Relaxed structures: Fm-3m MgO(100) on I-42m Cu2HgSiTe4(001)

4 cells of MgO(100) on 1 of Cu2HgSiTe4(001), with [01-1] along [100]; the film is strained by +3.4% and +3.4% in the plane and −1.6% along its normal. The learned potential PET-MAD placed the film on the substrate, for up to three pairs of terminations. DFT then relaxed up to 6 Å on each side of the interface, with the rest of the substrate held and the rest of the film rigid, and the same atoms of each slab alone.

The interface (8 Cu, 4 Hg, 36 Mg, 36 O, 4 Si and 16 Te atoms), relaxed in r2SCAN+rVV10:
104
Lattice="6.1213 0 0 0 6.1213 0 0 0 53.76" pbc="T T F"
Cu 3.059 0.046 6.638
Te 4.968 1.529 6.666
Te 1.196 4.625 6.666
Hg 3.053 3.045 8.164
Si 6.12 6.12 8.329
Te 1.426 1.411 9.89
Te 4.687 4.707 9.882
Cu 3.061 0 11.235
Cu 0 3.061 11.235
Te 4.463 1.659 12.586
Te 1.659 4.463 12.586
Hg 0 0 14.183
Si 3.061 3.061 14.183
Te 1.659 1.659 15.781
Te 4.463 4.463 15.781
Cu 3.061 0 17.132
Cu 0 3.061 17.132
Te 4.719 1.402 18.482
Te 1.402 4.719 18.482
Si 0 0 20.08
Hg 3.061 3.061 20.08
Te 1.402 1.402 21.678
Te 4.719 4.719 21.678
Cu 3.061 0 23.028
Cu 0 3.061 23.028
Te 4.466 1.658 24.365
Te 1.656 4.459 24.365
Si 3.059 3.056 25.963
Hg 6.119 6.117 25.952
Te 1.746 1.563 27.532
Te 4.377 4.541 27.533
Cu 6.115 3.042 28.555
Mg 1.554 1.486 30.65
O 6.107 3.035 30.571
Mg 4.54 4.586 30.649
O 6.108 6.096 30.63
Mg 4.534 1.469 30.669
O 3.047 3.036 30.673
Mg 1.56 4.603 30.67
O 3.047 6.097 30.686
O 1.505 1.512 32.715
O 4.589 1.511 32.717
Mg 3.047 3.036 32.716
Mg 6.108 3.036 32.714
O 1.505 4.56 32.717
O 4.589 4.559 32.715
Mg 3.047 6.096 32.73
Mg 6.108 6.096 32.705
Mg 1.513 1.507 34.778
Mg 4.581 1.507 34.78
O 3.047 3.036 34.777
O 6.108 3.036 34.779
Mg 1.513 4.564 34.78
Mg 4.581 4.564 34.778
O 3.047 6.096 34.776
O 6.108 6.096 34.777
O 1.517 1.505 36.84
O 4.577 1.505 36.84
Mg 3.047 3.036 36.84
Mg 6.108 3.036 36.84
O 1.517 4.566 36.84
O 4.577 4.566 36.84
Mg 3.047 6.096 36.84
Mg 6.108 6.096 36.84
Mg 1.517 1.505 38.899
Mg 4.577 1.505 38.899
O 3.047 3.036 38.899
O 6.108 3.036 38.899
Mg 1.517 4.566 38.899
Mg 4.577 4.566 38.899
O 3.047 6.096 38.899
O 6.108 6.096 38.899
O 1.517 1.505 40.958
O 4.577 1.505 40.958
Mg 3.047 3.036 40.958
Mg 6.108 3.036 40.958
O 1.517 4.566 40.958
O 4.577 4.566 40.958
Mg 3.047 6.096 40.958
Mg 6.108 6.096 40.958
Mg 1.513 1.505 43.021
Mg 4.574 1.505 43.021
O 3.045 3.035 43.006
O 6.106 3.035 43.006
Mg 1.513 4.566 43.021
Mg 4.574 4.566 43.021
O 3.045 6.096 43.006
O 6.106 6.096 43.006
O 1.514 1.504 45.064
O 4.574 1.504 45.064
Mg 3.046 3.037 45.082
Mg 6.107 3.037 45.082
O 1.514 4.565 45.064
O 4.574 4.565 45.064
Mg 3.046 6.098 45.082
Mg 6.107 6.098 45.082
Mg 1.515 1.505 47.133
Mg 4.575 1.505 47.133
Mg 1.515 4.566 47.133
Mg 4.575 4.566 47.133
O 3.046 3.035 47.157
O 6.106 3.035 47.157
O 3.046 6.096 47.157
O 6.106 6.096 47.157

The strained slab of Fm-3m MgO(100) alone (36 Mg and 36 O atoms), relaxed in r2SCAN+rVV10:
72
Lattice="6.1213 0 0 0 6.1213 0 0 0 30.24" pbc="T T F"
Mg 1.518 1.504 6.895
Mg 4.579 1.504 6.895
O 3.049 3.034 6.851
O 6.109 3.034 6.851
Mg 1.518 4.564 6.895
Mg 4.579 4.564 6.895
O 3.049 6.095 6.851
O 6.109 6.095 6.851
O 1.518 1.504 8.941
O 4.579 1.504 8.941
Mg 3.049 3.034 8.933
Mg 6.109 3.034 8.933
O 1.518 4.564 8.941
O 4.579 4.564 8.941
Mg 3.049 6.095 8.933
Mg 6.109 6.095 8.933
Mg 1.518 1.504 11
Mg 4.579 1.504 11
O 3.049 3.034 10.999
O 6.109 3.034 10.999
Mg 1.518 4.564 11
Mg 4.579 4.564 11
O 3.049 6.095 10.999
O 6.109 6.095 10.999
O 1.519 1.504 13.061
O 4.579 1.504 13.061
Mg 3.049 3.034 13.061
Mg 6.11 3.034 13.061
O 1.519 4.564 13.061
O 4.579 4.564 13.061
Mg 3.049 6.095 13.061
Mg 6.11 6.095 13.061
Mg 1.519 1.504 15.12
Mg 4.579 1.504 15.12
O 3.049 3.034 15.12
O 6.11 3.034 15.12
Mg 1.519 4.564 15.12
Mg 4.579 4.564 15.12
O 3.049 6.095 15.12
O 6.11 6.095 15.12
O 1.519 1.504 17.179
O 4.579 1.504 17.179
Mg 3.049 3.034 17.179
Mg 6.11 3.034 17.179
O 1.519 4.564 17.179
O 4.579 4.564 17.179
Mg 3.049 6.095 17.179
Mg 6.11 6.095 17.179
Mg 1.515 1.504 19.242
Mg 4.575 1.504 19.242
O 3.047 3.033 19.227
O 6.108 3.033 19.227
Mg 1.515 4.564 19.242
Mg 4.575 4.564 19.242
O 3.047 6.094 19.227
O 6.108 6.094 19.227
O 1.516 1.503 21.285
O 4.576 1.503 21.285
Mg 3.048 3.035 21.303
Mg 6.109 3.035 21.303
O 1.516 4.563 21.285
O 4.576 4.563 21.285
Mg 3.048 6.096 21.303
Mg 6.109 6.096 21.303
Mg 1.517 1.504 23.354
Mg 4.577 1.504 23.354
O 3.047 3.034 23.378
O 6.108 3.034 23.378
Mg 1.517 4.564 23.354
Mg 4.577 4.564 23.354
O 3.047 6.094 23.378
O 6.108 6.094 23.378
